Relaxed structures: I4/mmm In(101) on Pm-3m ScAl3(100)

5 cells of In(101) on 3 of ScAl3(100), with [10-1] along [011]; the film is strained by +4.7% and +0.1% in the plane and −3.9% along its normal. The learned potential PET-MAD placed the film on the substrate, for up to three pairs of terminations. DFT then relaxed up to 6 Å on each side of the interface, with the rest of the substrate held and the rest of the film rigid, and the same atoms of each slab alone.

The interface (Al27In25Sc9), relaxed in r2SCAN+rVV10:
61
Lattice="4.0794 4.0794 0 -8.1589 4.0794 0 0 0 36" pbc="T T F"
Al 0.001 2.037 6.559
Al -6.121 4.082 6.558
Al -2.042 4.082 6.558
Al 2.038 4.082 6.558
Al -4.079 6.117 6.559
Al 0.001 6.117 6.559
Al -2.041 2.041 8.6
Al 2.039 2.041 8.6
Al -2.041 6.12 8.6
Sc -4.081 4.078 8.659
Sc -0.002 4.078 8.659
Sc 4.077 4.078 8.659
Al -0.002 2.039 10.688
Al -6.119 4.08 10.688
Al -2.039 4.08 10.688
Al 2.04 4.08 10.688
Al -4.082 6.118 10.688
Al -0.002 6.118 10.688
Al -2.044 2.043 12.735
Al 2.038 2.039 12.738
Sc -4.082 4.082 12.731
Sc -0.002 4.08 12.733
Sc 4.078 4.079 12.734
Al -2.042 6.121 12.734
Al -0.005 2.037 14.793
Al -4.079 2.059 14.788
Al -6.122 4.073 14.8
Al -2.048 4.093 14.792
Al 2.039 4.08 14.775
Al -4.089 6.113 14.796
Al -2.038 2.042 16.7
Al 2.016 2.039 16.706
Al -2.041 6.126 16.724
Sc 0.005 4.091 16.826
Sc -4.079 4.092 16.908
Sc 4.054 4.074 16.872
In -1.671 3.406 19.236
In 1.966 4.011 19.219
In -0.367 6.188 19.204
In -6.482 4.821 19.304
In -3.687 6.08 19.259
In -2.451 1.862 21.863
In 0.773 2.6 21.866
In -1.712 5.179 21.886
In -4.862 4.255 21.96
In -4.172 7.594 21.956
In -0.615 0.932 24.617
In -3.063 3.38 24.617
In 0.201 4.196 24.617
In -5.51 5.827 24.617
In -2.247 6.643 24.617
In -1.146 2.839 27.151
In 2.117 3.655 27.151
In -6.857 4.47 27.151
In -3.594 5.286 27.151
In -0.33 6.102 27.151
In -2.503 1.484 29.794
In 0.76 2.3 29.794
In -4.951 3.931 29.794
In -1.687 4.747 29.794
In -4.135 7.195 29.794

The strained slab of I4/mmm In(101) alone (In25), relaxed in r2SCAN+rVV10:
25
Lattice="4.0794 4.0794 0 -8.1589 4.0794 0 0 0 24" pbc="T T F"
In -4.464 2.531 6.798
In -1.204 3.346 6.798
In 2.053 4.156 6.799
In -6.917 4.969 6.796
In -3.649 5.791 6.802
In -2.626 1.919 9.431
In 0.638 2.728 9.432
In -5.076 4.362 9.432
In -1.809 5.181 9.432
In -4.261 7.629 9.431
In -0.727 1.315 11.996
In -3.175 3.762 11.996
In 0.089 4.578 11.996
In -5.622 6.21 11.996
In -2.359 7.026 11.996
In -4.522 2.405 14.531
In -1.258 3.221 14.531
In 2.005 4.037 14.531
In -6.97 4.853 14.531
In -3.706 5.669 14.531
In -2.615 1.866 17.173
In 0.648 2.682 17.173
In -5.063 4.314 17.173
In -1.799 5.13 17.173
In -4.247 7.578 17.173

The interface (Al27In25Sc9), relaxed in r2SCAN+rVV10:
61
Lattice="4.0794 4.0794 0 -8.1589 4.0794 0 0 0 36" pbc="T T F"
Sc 0 0.003 6.585
Al -2.04 2.045 6.563
Al 2.039 2.045 6.563
Sc -4.08 4.083 6.585
Sc 0 4.083 6.585
Al -2.04 6.124 6.563
Al -4.079 2.043 8.592
Al 0 2.043 8.592
Al -6.117 4.086 8.592
Al -2.038 4.086 8.592
Al 2.042 4.086 8.592
Al -4.079 6.122 8.592
Sc 0 0.001 10.666
Al -2.039 2.042 10.659
Al 2.041 2.042 10.659
Sc -4.08 4.08 10.666
Sc 0 4.08 10.666
Al -2.039 6.121 10.659
Al -4.075 2.045 12.689
Al 0.007 2.039 12.706
Al -6.121 4.088 12.711
Al -2.035 4.085 12.696
Al 2.048 4.084 12.709
Al -4.078 6.131 12.704
Sc -8.151 4.086 14.75
Sc -4.069 4.094 14.697
Sc 0.008 4.093 14.7
Al -2.031 2.049 14.767
Al 2.045 2.05 14.828
Al -2.031 6.132 14.762
Al -4.073 2.062 16.745
Al -0.018 2.088 16.809
Al -6.072 4.073 16.815
Al -2.025 4.088 16.756
Al 2.008 4.125 16.821
Al -4.037 6.09 16.822
In 4.045 4.08 19.04
In -2.354 2.353 19.083
In -1.767 5.83 19.08
In 0.775 3.281 19.351
In -4.919 4.878 19.358
In -0.874 1.585 21.833
In -0.127 4.891 21.844
In -2.545 7.311 21.85
In 2.422 2.434 21.904
In -3.276 3.99 21.856
In -4.47 2.44 24.563
In -1.206 3.256 24.563
In 2.057 4.072 24.563
In -6.917 4.888 24.563
In -3.654 5.704 24.563
In -2.554 1.899 27.097
In 0.71 2.715 27.097
In -5.001 4.346 27.097
In -1.738 5.162 27.097
In -4.185 7.61 27.097
In -0.647 1.36 29.74
In -3.095 3.808 29.74
In 0.169 4.623 29.74
In -5.542 6.255 29.74
In -2.279 7.071 29.74
